Relaxed structures: amorphous Sc0.6Hf0.4O1.46N0.16 on 4H-SiC

The learned potential PET-MAD made the insulator by melting and quenching. DFT then relaxed each cell, the stacks only partly.

A periodic stack with two interfaces, and hydrogen caps where the channel is cut (C120H24Hf15N7O66Sc23Si120), relaxed in r2SCAN:
375
Lattice="9.2284 5.328 0 -9.2284 5.328 0 0 0 43.6566" pbc="T T T"
Si 4.643 7.954 -0.001
Si -3.055 5.319 0.067
Si 0.022 5.375 0.139
Si -1.518 7.987 0.054
C 0.036 1.776 0.546
C 4.674 4.442 0.55
C -3.031 1.792 0.608
C 3.091 1.798 0.56
C -7.659 4.445 0.609
C -4.614 4.426 0.609
C 1.562 4.446 0.645
C -3.055 7.099 0.649
C 3.099 7.096 0.625
C -1.512 9.781 0.604
C -1.517 4.452 0.675
C 0.032 7.152 0.671
Si -3.068 1.775 2.504
Si 0.009 1.774 2.481
Si 3.076 1.781 2.484
Si -7.685 4.44 2.507
Si -4.619 4.434 2.511
Si -1.538 4.438 2.539
Si 1.546 4.435 2.519
Si 4.63 4.439 2.479
Si 7.693 4.445 2.505
Si -3.075 7.104 2.524
Si 0.008 7.118 2.537
Si 3.078 7.102 2.51
C -1.538 0.888 3.142
C 1.538 0.888 3.142
C -6.152 3.552 3.142
C -3.076 3.552 3.142
C 0 3.552 3.142
C 3.076 3.552 3.142
C 6.152 3.552 3.142
C -4.614 6.216 3.142
C -1.538 6.216 3.142
C 1.538 6.216 3.142
C 4.614 6.216 3.142
C 0 8.88 3.142
Si -1.538 0.888 5.036
Si 1.538 0.888 5.036
Si -6.152 3.552 5.036
Si -3.076 3.552 5.036
Si 0 3.552 5.036
Si 3.076 3.552 5.036
Si 6.152 3.552 5.036
Si -4.614 6.216 5.036
Si -1.538 6.216 5.036
Si 1.538 6.216 5.036
Si 4.614 6.216 5.036
Si 0 8.88 5.036
C -3.076 1.776 5.666
C 0 1.776 5.666
C 3.076 1.776 5.666
C -7.69 4.44 5.666
C -4.614 4.44 5.666
C -1.538 4.44 5.666
C 1.538 4.44 5.666
C 4.614 4.44 5.666
C 7.69 4.44 5.666
C -3.076 7.104 5.666
C 0 7.104 5.666
C 3.076 7.104 5.666
Si -3.076 1.776 7.554
Si 0 1.776 7.554
Si 3.076 1.776 7.554
Si -7.69 4.44 7.554
Si -4.614 4.44 7.554
Si -1.538 4.44 7.554
Si 1.538 4.44 7.554
Si 4.614 4.44 7.554
Si 7.69 4.44 7.554
Si -3.076 7.104 7.554
Si 0 7.104 7.554
Si 3.076 7.104 7.554
C 0 0 8.178
C -4.614 2.664 8.178
C -1.538 2.664 8.178
C 1.538 2.664 8.178
C 4.614 2.664 8.178
C -6.152 5.328 8.178
C -3.076 5.328 8.178
C 0 5.328 8.178
C 3.076 5.328 8.178
C 6.152 5.328 8.178
C -1.538 7.992 8.178
C 1.538 7.992 8.178
Si 0 0 10.071
Si -4.614 2.664 10.071
Si -1.538 2.664 10.071
Si 1.538 2.664 10.071
Si 4.614 2.664 10.071
Si -6.152 5.328 10.071
Si -3.076 5.328 10.071
Si 0 5.328 10.071
Si 3.076 5.328 10.071
Si 6.152 5.328 10.071
Si -1.538 7.992 10.071
Si 1.538 7.992 10.071
C -3.076 1.776 10.702
C 0 1.776 10.702
C 3.076 1.776 10.702
C -7.69 4.44 10.702
C -4.614 4.44 10.702
C -1.538 4.44 10.702
C 1.538 4.44 10.702
C 4.614 4.44 10.702
C 7.69 4.44 10.702
C -3.076 7.104 10.702
C 0 7.104 10.702
C 3.076 7.104 10.702
H -3.076 1.776 11.772
H 0 1.776 11.772
H 3.076 1.776 11.772
H -7.69 4.44 11.772
H -4.614 4.44 11.772
H -1.538 4.44 11.772
H 1.538 4.44 11.772
H 4.614 4.44 11.772
H 7.69 4.44 11.772
H -3.076 7.104 11.772
H 0 7.104 11.772
H 3.076 7.104 11.772
H -3.076 1.776 15.632
H 0 1.776 15.632
H 3.076 1.776 15.632
H -7.69 4.44 15.632
H -4.614 4.44 15.632
H -1.538 4.44 15.632
H 1.538 4.44 15.632
H 4.614 4.44 15.632
H 7.69 4.44 15.632
H -3.076 7.104 15.632
H 0 7.104 15.632
H 3.076 7.104 15.632
C -3.076 1.776 16.702
C 0 1.776 16.702
C 3.076 1.776 16.702
C -7.69 4.44 16.702
C -4.614 4.44 16.702
C -1.538 4.44 16.702
C 1.538 4.44 16.702
C 4.614 4.44 16.702
C 7.69 4.44 16.702
C -3.076 7.104 16.702
C 0 7.104 16.702
C 3.076 7.104 16.702
Si 0 0 17.333
Si -4.614 2.664 17.333
Si -1.538 2.664 17.333
Si 1.538 2.664 17.333
Si 4.614 2.664 17.333
Si -6.152 5.328 17.333
Si -3.076 5.328 17.333
Si 0 5.328 17.333
Si 3.076 5.328 17.333
Si 6.152 5.328 17.333
Si -1.538 7.992 17.333
Si 1.538 7.992 17.333
C 0 0 19.227
C -4.614 2.664 19.227
C -1.538 2.664 19.227
C 1.538 2.664 19.227
C 4.614 2.664 19.227
C -6.152 5.328 19.227
C -3.076 5.328 19.227
C 0 5.328 19.227
C 3.076 5.328 19.227
C 6.152 5.328 19.227
C -1.538 7.992 19.227
C 1.538 7.992 19.227
Si -3.076 1.776 19.85
Si 0 1.776 19.85
Si 3.076 1.776 19.85
Si -7.69 4.44 19.85
Si -4.614 4.44 19.85
Si -1.538 4.44 19.85
Si 1.538 4.44 19.85
Si 4.614 4.44 19.85
Si 7.69 4.44 19.85
Si -3.076 7.104 19.85
Si 0 7.104 19.85
Si 3.076 7.104 19.85
C -3.076 1.776 21.738
C 0 1.776 21.738
C 3.076 1.776 21.738
C -7.69 4.44 21.738
C -4.614 4.44 21.738
C -1.538 4.44 21.738
C 1.538 4.44 21.738
C 4.614 4.44 21.738
C 7.69 4.44 21.738
C -3.076 7.104 21.738
C 0 7.104 21.738
C 3.076 7.104 21.738
Si -1.538 0.888 22.369
Si 1.538 0.888 22.369
Si -6.152 3.552 22.369
Si -3.076 3.552 22.369
Si 0 3.552 22.369
Si 3.076 3.552 22.369
Si 6.152 3.552 22.369
Si -4.614 6.216 22.369
Si -1.538 6.216 22.369
Si 1.538 6.216 22.369
Si 4.614 6.216 22.369
Si 0 8.88 22.369
C -1.538 0.888 24.262
C 1.538 0.888 24.262
C -6.152 3.552 24.262
C -3.076 3.552 24.262
C 0 3.552 24.262
C 3.076 3.552 24.262
C 6.152 3.552 24.262
C -4.614 6.216 24.262
C -1.538 6.216 24.262
C 1.538 6.216 24.262
C 4.614 6.216 24.262
C 0 8.88 24.262
Si 0 1.775 24.905
Si 3.067 1.775 24.924
Si -7.686 4.438 24.895
Si -4.622 4.442 24.896
Si -1.541 4.438 24.878
Si 1.533 4.432 24.899
Si 4.605 4.435 24.895
Si -3.082 7.106 24.896
Si -0.008 7.107 24.891
Si 3.079 7.099 24.89
Si 6.147 7.101 24.885
Si -1.543 9.76 24.892
C -0.024 1.76 26.809
C 3.034 1.772 26.844
C -4.64 4.44 26.799
C -1.561 4.434 26.759
C 1.5 4.424 26.794
C 4.575 4.423 26.783
C -3.11 7.101 26.781
C -0.029 7.106 26.779
C 3.074 7.086 26.783
C 6.125 7.093 26.766
C -1.566 9.747 26.781
C 1.535 9.746 26.796
Si -3.095 5.326 27.348
Si -0.027 10.615 27.346
Si -1.585 2.659 27.394
Si 4.577 2.651 27.434
Si -0.033 5.333 27.357
Si 3.032 5.305 27.404
Si 6.117 5.316 27.374
Si 1.527 7.947 27.374
Si 4.612 7.987 27.401
Si 1.489 2.667 27.53
Si -6.171 5.329 27.496
Si -1.578 7.974 27.477
O -1.62 2.65 29.017
O 6.062 5.239 29.001
O -3.071 5.296 29.02
O 2.901 5.322 29.049
O -0.105 5.396 29.012
O 1.576 7.921 29.03
O 0.034 10.54 29.022
O -4.595 2.713 29.056
O 4.556 2.668 29.097
N -1.707 7.896 29.195
N 1.395 2.698 29.281
N -6.179 5.305 29.261
Sc -0.331 1.661 30.043
Hf 6.139 3.701 30.241
Hf 1.463 9.539 30.163
Sc -4.515 4.43 30.261
Hf -1.63 6.06 30.288
Sc 3.616 6.72 30.346
Sc 1.247 4.58 30.381
Sc 2.979 1.881 30.463
O 3.259 8.641 31.203
O -8.024 5.998 31.272
O 7.338 4.84 31.52
O -0.37 5.049 31.536
O 4.603 3.082 31.602
O -2.975 5.023 31.648
O 2.388 5.69 31.598
O 4.928 5.883 31.574
O -2.184 7.494 31.749
O -1.01 2.308 31.99
O 1.97 3.052 32.077
O -5.394 5.78 32.089
O 0.875 8.883 32.166
Hf 3.529 4.503 32.734
Sc 6.531 6.377 32.687
Sc -1.028 9 32.818
Hf -3.823 6.831 32.928
Hf 0.697 1.675 32.991
Hf -6.56 4.223 32.976
Sc -1.558 4.303 32.993
O 8.219 5.644 33.82
O 4.872 5.518 34.113
O -7.482 5.604 34.131
O -2.541 2.624 34.2
O 4.185 2.73 34.152
O -2.282 8.162 34.235
O 2.321 4.776 34.409
O -3.341 5.498 34.396
O -0.735 5.41 34.494
N 3.315 8.481 34.537
O 0.502 2.675 34.747
Sc -3.958 3.698 35.336
Hf 3.362 6.43 35.348
Sc 5.553 3.928 35.441
Sc 2.633 2.833 35.492
Hf -1.359 1.357 35.605
Hf -1.764 6.802 35.743
Sc 0.321 4.495 35.933
Sc -7.321 4.762 36.122
O 3.846 4.323 36.446
O 6.817 5.197 36.402
O 4.821 7.297 36.422
O -6.139 6.379 36.512
O -0.477 8.159 36.605
O 0.2 0.47 36.711
O 1.854 5.978 36.712
O -1.352 2.946 36.816
N -3.233 7.69 36.869
O -0.86 5.608 37.173
O 1.428 3.261 37.308
O -3.94 4.657 37.26
O 2.313 8.581 37.344
Hf -4.68 6.708 37.863
Sc -1.655 9.305 37.899
Sc 0.774 7.243 37.985
Sc 4.194 8.112 38.191
Sc -2.064 4.267 38.264
Hf 2.861 4.7 38.255
Hf 0.351 1.664 38.377
O 3.626 2.971 38.986
O 3.982 6.243 39.005
O 7.849 5.791 39.289
O -0.696 3.022 39.449
O 0.143 8.811 39.377
O -3.413 3.188 39.499
N 1.424 5.625 39.498
N -7.493 6.193 39.524
O -2.537 8.492 39.539
O -1.532 5.507 39.826
O -4.407 6.037 39.768
O 3.145 8.743 39.898
Hf 1.509 9.761 40.535
Sc -2.317 1.862 40.562
Hf 0.073 4.561 40.577
Sc 3.101 1.985 40.748
Sc 2.871 6.736 40.769
Sc -2.767 6.876 40.775
Sc -1.544 9.613 40.831
Sc -4.494 4.284 40.929
O 1.596 2.851 41.896
O -6.158 5.333 41.941
O 6.457 5.524 41.916
O -1.437 2.854 42.005
O 3.115 5.321 42.034
O -4.498 7.807 41.955
O 4.684 7.875 41.998
O 1.669 8.044 41.985
O 0.092 10.43 41.954
O -3.135 5.288 42.088
O -1.6 7.993 42.064
O 0.003 5.534 42.203
Si -1.495 2.709 43.64
Si 1.555 2.719 43.556
Si -9.189 5.304 43.62
Si -6.14 5.34 43.64
Si 3.105 5.317 43.648
Si 6.216 5.373 43.58
Si -4.562 7.976 43.593
Si 1.576 7.994 43.634

A periodic stack with two interfaces, and hydrogen caps where the channel is cut (C120H24Hf15N7O66Sc23Si120), relaxed in r2SCAN:
375
Lattice="9.2284 5.328 0 -9.2284 5.328 0 0 0 43.8852" pbc="T T T"
Si -4.582 2.67 0.033
Si 3.115 5.341 0.003
Si -1.518 8.009 0.009
Si 1.568 7.984 0.026
Si 6.17 5.308 0.058
Si -3.055 5.36 0.102
C 0.009 1.769 0.533
C -3.054 1.771 0.62
C -4.611 4.448 0.609
C -1.505 4.447 0.605
C 1.563 4.437 0.555
C 4.622 4.429 0.62
C -6.153 7.09 0.597
C 0.027 7.099 0.61
C 3.106 7.109 0.634
C 1.529 9.756 0.615
C 7.703 4.45 0.654
C -3.059 7.122 0.666
Si -3.067 1.777 2.513
Si 0.001 1.772 2.474
Si -4.619 4.442 2.51
Si -1.525 4.44 2.5
Si 1.541 4.438 2.483
Si 4.612 4.435 2.515
Si 7.696 4.442 2.525
Si -6.156 7.099 2.492
Si -3.073 7.109 2.529
Si 0.003 7.099 2.502
Si 3.082 7.105 2.523
Si 1.533 9.767 2.505
C -1.538 0.888 3.142
C 1.538 0.888 3.142
C -6.152 3.552 3.142
C -3.076 3.552 3.142
C 0 3.552 3.142
C 3.076 3.552 3.142
C 6.152 3.552 3.142
C -4.614 6.216 3.142
C -1.538 6.216 3.142
C 1.538 6.216 3.142
C 4.614 6.216 3.142
C 0 8.88 3.142
Si -1.538 0.888 5.036
Si 1.538 0.888 5.036
Si -6.152 3.552 5.036
Si -3.076 3.552 5.036
Si 0 3.552 5.036
Si 3.076 3.552 5.036
Si 6.152 3.552 5.036
Si -4.614 6.216 5.036
Si -1.538 6.216 5.036
Si 1.538 6.216 5.036
Si 4.614 6.216 5.036
Si 0 8.88 5.036
C -3.076 1.776 5.666
C 0 1.776 5.666
C 3.076 1.776 5.666
C -7.69 4.44 5.666
C -4.614 4.44 5.666
C -1.538 4.44 5.666
C 1.538 4.44 5.666
C 4.614 4.44 5.666
C 7.69 4.44 5.666
C -3.076 7.104 5.666
C 0 7.104 5.666
C 3.076 7.104 5.666
Si -3.076 1.776 7.554
Si 0 1.776 7.554
Si 3.076 1.776 7.554
Si -7.69 4.44 7.554
Si -4.614 4.44 7.554
Si -1.538 4.44 7.554
Si 1.538 4.44 7.554
Si 4.614 4.44 7.554
Si 7.69 4.44 7.554
Si -3.076 7.104 7.554
Si 0 7.104 7.554
Si 3.076 7.104 7.554
C 0 0 8.178
C -4.614 2.664 8.178
C -1.538 2.664 8.178
C 1.538 2.664 8.178
C 4.614 2.664 8.178
C -6.152 5.328 8.178
C -3.076 5.328 8.178
C 0 5.328 8.178
C 3.076 5.328 8.178
C 6.152 5.328 8.178
C -1.538 7.992 8.178
C 1.538 7.992 8.178
Si 0 0 10.071
Si -4.614 2.664 10.071
Si -1.538 2.664 10.071
Si 1.538 2.664 10.071
Si 4.614 2.664 10.071
Si -6.152 5.328 10.071
Si -3.076 5.328 10.071
Si 0 5.328 10.071
Si 3.076 5.328 10.071
Si 6.152 5.328 10.071
Si -1.538 7.992 10.071
Si 1.538 7.992 10.071
C -3.076 1.776 10.702
C 0 1.776 10.702
C 3.076 1.776 10.702
C -7.69 4.44 10.702
C -4.614 4.44 10.702
C -1.538 4.44 10.702
C 1.538 4.44 10.702
C 4.614 4.44 10.702
C 7.69 4.44 10.702
C -3.076 7.104 10.702
C 0 7.104 10.702
C 3.076 7.104 10.702
H -3.076 1.776 11.772
H 0 1.776 11.772
H 3.076 1.776 11.772
H -7.69 4.44 11.772
H -4.614 4.44 11.772
H -1.538 4.44 11.772
H 1.538 4.44 11.772
H 4.614 4.44 11.772
H 7.69 4.44 11.772
H -3.076 7.104 11.772
H 0 7.104 11.772
H 3.076 7.104 11.772
H -3.076 1.776 15.632
H 0 1.776 15.632
H 3.076 1.776 15.632
H -7.69 4.44 15.632
H -4.614 4.44 15.632
H -1.538 4.44 15.632
H 1.538 4.44 15.632
H 4.614 4.44 15.632
H 7.69 4.44 15.632
H -3.076 7.104 15.632
H 0 7.104 15.632
H 3.076 7.104 15.632
C -3.076 1.776 16.702
C 0 1.776 16.702
C 3.076 1.776 16.702
C -7.69 4.44 16.702
C -4.614 4.44 16.702
C -1.538 4.44 16.702
C 1.538 4.44 16.702
C 4.614 4.44 16.702
C 7.69 4.44 16.702
C -3.076 7.104 16.702
C 0 7.104 16.702
C 3.076 7.104 16.702
Si 0 0 17.333
Si -4.614 2.664 17.333
Si -1.538 2.664 17.333
Si 1.538 2.664 17.333
Si 4.614 2.664 17.333
Si -6.152 5.328 17.333
Si -3.076 5.328 17.333
Si 0 5.328 17.333
Si 3.076 5.328 17.333
Si 6.152 5.328 17.333
Si -1.538 7.992 17.333
Si 1.538 7.992 17.333
C 0 0 19.227
C -4.614 2.664 19.227
C -1.538 2.664 19.227
C 1.538 2.664 19.227
C 4.614 2.664 19.227
C -6.152 5.328 19.227
C -3.076 5.328 19.227
C 0 5.328 19.227
C 3.076 5.328 19.227
C 6.152 5.328 19.227
C -1.538 7.992 19.227
C 1.538 7.992 19.227
Si -3.076 1.776 19.85
Si 0 1.776 19.85
Si 3.076 1.776 19.85
Si -7.69 4.44 19.85
Si -4.614 4.44 19.85
Si -1.538 4.44 19.85
Si 1.538 4.44 19.85
Si 4.614 4.44 19.85
Si 7.69 4.44 19.85
Si -3.076 7.104 19.85
Si 0 7.104 19.85
Si 3.076 7.104 19.85
C -3.076 1.776 21.738
C 0 1.776 21.738
C 3.076 1.776 21.738
C -7.69 4.44 21.738
C -4.614 4.44 21.738
C -1.538 4.44 21.738
C 1.538 4.44 21.738
C 4.614 4.44 21.738
C 7.69 4.44 21.738
C -3.076 7.104 21.738
C 0 7.104 21.738
C 3.076 7.104 21.738
Si -1.538 0.888 22.369
Si 1.538 0.888 22.369
Si -6.152 3.552 22.369
Si -3.076 3.552 22.369
Si 0 3.552 22.369
Si 3.076 3.552 22.369
Si 6.152 3.552 22.369
Si -4.614 6.216 22.369
Si -1.538 6.216 22.369
Si 1.538 6.216 22.369
Si 4.614 6.216 22.369
Si 0 8.88 22.369
C -1.538 0.888 24.262
C 1.538 0.888 24.262
C -6.152 3.552 24.262
C -3.076 3.552 24.262
C 0 3.552 24.262
C 3.076 3.552 24.262
C 6.152 3.552 24.262
C -4.614 6.216 24.262
C -1.538 6.216 24.262
C 1.538 6.216 24.262
C 4.614 6.216 24.262
C 0 8.88 24.262
Si 0.003 1.771 24.889
Si 3.076 1.779 24.897
Si -7.687 4.44 24.892
Si -4.619 4.431 24.897
Si -1.539 4.442 24.886
Si 1.53 4.443 24.901
Si 4.611 4.444 24.913
Si -3.078 7.102 24.898
Si -0.003 7.099 24.904
Si 3.073 7.1 24.897
Si 6.142 7.106 24.892
Si -1.534 9.765 24.895
C -0.001 1.764 26.779
C 3.071 1.793 26.794
C -7.679 4.444 26.791
C -4.636 4.418 26.789
C -1.557 4.439 26.782
C 1.502 4.441 26.798
C 4.601 4.457 26.846
C -3.091 7.094 26.794
C -0.019 7.097 26.811
C 3.051 7.089 26.784
C 6.123 7.112 26.78
C -1.532 9.761 26.784
Si -1.551 2.651 27.331
Si 1.524 2.668 27.428
Si 4.614 2.667 27.419
Si -6.14 5.347 27.398
Si -3.111 5.305 27.383
Si -0.042 5.321 27.442
Si 3.021 5.331 27.444
Si 6.178 5.347 27.394
Si -1.562 7.989 27.447
Si 1.53 7.993 27.393
Si 0.012 10.643 27.405
Si 4.564 7.968 27.478
O -1.548 2.636 28.974
O -3.163 5.231 29.035
O 6.347 5.389 29.029
O 1.52 2.754 29.06
O -9.135 5.329 29.067
O -0.136 5.305 29.142
O 2.842 5.344 29.103
O -6.081 5.45 29.051
O 4.406 7.877 29.101
O -4.535 7.992 29.082
O -1.56 7.971 29.079
O 1.511 8.029 29.051
Sc -1.442 0.962 30.247
Sc -0.05 7.301 30.22
Hf -2.034 4.03 30.439
Hf 1.422 4.251 30.414
Sc 3.146 7.033 30.431
Sc 5.489 4.166 30.474
Hf -7.48 4.981 30.493
Hf -4.369 6.438 30.474
O -2.797 2.487 31.339
O -0.298 3.585 31.326
O 1.364 6.121 31.314
O 4.241 5.459 31.41
O 1.943 8.623 31.417
O -2.71 5.615 31.464
O 0.275 0.573 31.568
O 6.825 5.199 31.636
O -5.888 5.7 31.593
N -4.055 7.932 31.829
O -0.723 8.028 31.938
O 2.159 3.281 31.992
Sc 0.496 2.263 32.836
Sc 5.518 6.724 32.821
Sc 3.758 4.093 32.961
Sc -2.302 6.989 32.975
Sc -1.049 9.878 32.958
Sc 1.337 7.49 33.117
O 3.504 7.241 33.215
Sc -5.385 6.122 33.593
O -1.055 1.088 33.856
O 1.848 1.271 34.099
O -0.559 6.487 34.146
O 0.527 9.184 34.086
O 5.052 5.281 34.199
O -3.451 5.773 34.211
O -2.194 8.706 34.266
O 4.019 2.66 34.422
O -3.187 2.682 34.619
O 0.215 3.342 34.602
O 2.464 4.705 34.646
Sc 3.566 6.566 35.148
N -5.79 4.706 35.159
O 1.675 7.103 35.239
Hf -1.394 2.297 35.447
Hf -7.738 4.984 35.411
Sc 0.569 5.365 35.408
Hf 2.238 2.844 35.599
Sc 5.334 3.781 35.615
Sc -0.805 7.985 35.58
Hf -3.816 4.433 35.666
O 0.919 1.371 36.502
O -1.63 4.03 36.5
O 3.822 2.906 36.928
O 4.394 5.424 36.922
O -2.56 8.245 36.873
O 0.196 9.406 36.852
O 1.358 4.152 37.016
O -1.954 1.199 37.128
O -4.578 2.919 37.072
O -0.31 6.446 37.168
O -3.99 5.618 37.34
Sc -0.152 0.761 38.141
Sc -0.426 4.496 38.117
Hf 5.443 6.65 38.085
Sc 2.988 4.325 38.385
Hf -3.759 7.369 38.364
Sc -0.355 8.131 38.441
Sc -5.019 4.382 38.601
O -0.1 2.442 39.141
O 3.941 2.878 39.444
O -6.739 5.008 39.355
O -4.049 2.78 39.629
O 1.206 4.688 39.615
O 3.501 5.995 39.551
N -2.106 7.9 39.567
O -0.251 10.009 39.624
O 6.184 5.547 39.67
O 1.062 7.73 39.806
O -1.553 4.574 39.913
O -4.074 5.723 39.921
Hf 7.394 4.27 40.891
Hf 1.717 6.187 40.904
Hf 0.044 3.408 40.971
Sc -5.565 6.799 40.986
Hf 1.468 9.61 40.966
Hf -3.112 3.834 41.088
Sc 4.838 6.25 41.065
Sc -1.739 6.497 41.066
N 0.119 5.381 42.02
O 1.536 2.659 42.125
N -1.612 2.818 42.063
N -6.341 5.245 42.102
O -4.457 2.655 42.247
O 3.206 5.524 42.217
O 1.681 7.938 42.241
N -1.525 8.086 42.212
O -0.07 10.456 42.155
O 6.161 5.273 42.281
O -3.035 5.417 42.328
O -4.614 7.902 42.259
Si 1.567 2.649 43.807
Si -1.54 2.677 43.8
Si -6.18 5.309 43.801
Si 0.031 5.348 43.782
Si -0.007 10.624 43.837
Si -4.6 7.969 43.877
